Relaxed crystal structures

LaOCl (P4/nmm), relaxed in PBE:
{"group": "P4/nmm", "origin": 2, "cell": {"a": 4.134, "c": 6.99}, "sites": [["La", "2c", 0.25, 0.25, 0.1734], ["Cl", "2c", 0.25, 0.25, 0.6309], ["O", "2a", 0.75, 0.25, 0]]}

LaOBr (P4/nmm), relaxed in PBE:
{"group": "P4/nmm", "origin": 2, "cell": {"a": 4.088, "c": 8.866}, "sites": [["La", "2c", 0.25, 0.25, 0.1386], ["Br", "2c", 0.25, 0.25, 0.6765], ["O", "2a", 0.75, 0.25, 0]]}

LaSeF (P4/nmm), relaxed in PBE:
{"group": "P4/nmm", "origin": 2, "cell": {"a": 4.156, "c": 7.253}, "sites": [["La", "2c", 0.25, 0.25, 0.2195], ["Se", "2c", 0.25, 0.25, 0.6483], ["F", "2a", 0.75, 0.25, 0]]}
